Relaxed point defects in Ba2NiScPO3 (P4/nmm)

Each is one defect in a periodic cell, named by the atoms that it adds and removes. Nearby atoms may have rearranged, and its site needn't be the most stable one. Unless it was free, the lattice is the bulk crystal's, which may come from another functional.

One O vacancy (Ba20Ni10O29P10Sc10, net moment 0.9 μB), relaxed in PBEsol:
79
Lattice="-4.0755 -8.151 0 -8.151 4.0755 0 4.0755 -20.3775 -16.1118" pbc="T T T"
P -0.972 -25.534 -15.163
P -0.98 -21.439 -15.151
P -5.046 -17.396 -15.159
P -5.051 -21.468 -15.104
P -0.971 -17.358 -15.104
Ba -2.969 -23.456 -13.438
Ba -7.12 -19.362 -13.372
Ba -3.048 -19.37 -13.389
Ba 1.026 -19.379 -13.37
Ba -3.126 -15.287 -13.438
O -3.082 -21.521 -11.594
O -7.123 -17.331 -11.557
O -3.013 -17.216 -11.594
O 0.984 -17.237 -11.576
O -5.142 -15.274 -11.579
O -3.003 -13.351 -11.577
O -5.028 -11.238 -11.581
O -1.05 -19.392 -11.548
O -5.046 -19.345 -11.548
Sc -1.018 -17.439 -11.261
Sc -5.085 -13.255 -11.253
Sc -1.002 -13.147 -11.259
Sc -1.016 -21.445 -11.248
Sc -5.081 -17.292 -11.246
Ba -3.05 -19.364 -9.455
Ba -7.117 -15.305 -9.481
Ba -3.091 -15.276 -9.453
Ba -7.086 -11.227 -9.453
Ba -3.06 -11.198 -9.48
O -5.075 -17.306 -9.269
O -1.029 -17.279 -9.304
O -5.087 -13.252 -9.274
O -0.995 -13.299 -9.302
O -5.101 -9.2 -9.27
O -3.063 -15.272 -6.866
O -7.136 -11.207 -6.865
O -3.061 -11.202 -6.876
O -7.137 -7.124 -6.878
O -3.064 -7.123 -6.878
Ba -5.099 -13.238 -6.599
Ba -1.024 -13.246 -6.605
Ba -5.099 -9.167 -6.599
Ba -1.025 -9.163 -6.6
Ba -5.098 -5.081 -6.607
Sc -7.139 -11.199 -4.878
Sc -3.063 -11.199 -4.887
Sc -7.139 -7.123 -4.886
Sc -3.067 -7.122 -4.89
Sc -7.14 -3.047 -4.881
O -3.064 -13.235 -4.56
O -5.101 -11.199 -4.56
O -7.14 -9.159 -4.566
O -3.065 -9.16 -4.565
O -9.177 -7.122 -4.565
O -5.103 -7.122 -4.563
O -1.029 -7.123 -4.559
O -7.139 -5.085 -4.562
O -3.066 -5.086 -4.559
O -5.103 -3.047 -4.563
Ba -5.101 -9.16 -2.79
Ba -9.181 -5.082 -2.796
Ba -5.103 -5.085 -2.791
Ba -1.028 -5.085 -2.794
Ba -5.105 -1.004 -2.789
P -7.187 -7.084 -1.001
P -3.108 -7.071 -0.969
P -7.173 -3.001 -0.977
P -3.092 -2.996 -0.998
P -7.18 1.08 -0.991
Ni -5.174 -7.227 -0.017
Ni -7.08 -5.033 -0.018
Ni -2.984 -5.001 -0.009
Ni -9.228 -3.133 -0.006
Ni -5.141 -3.136 -0.021
Ni -7.087 -0.929 -0.007
Ni -3.002 -0.941 -0.011
Ni -9.227 0.909 -0.014
Ni -5.157 0.967 -0.007
Ni -7.049 3.133 -0.011
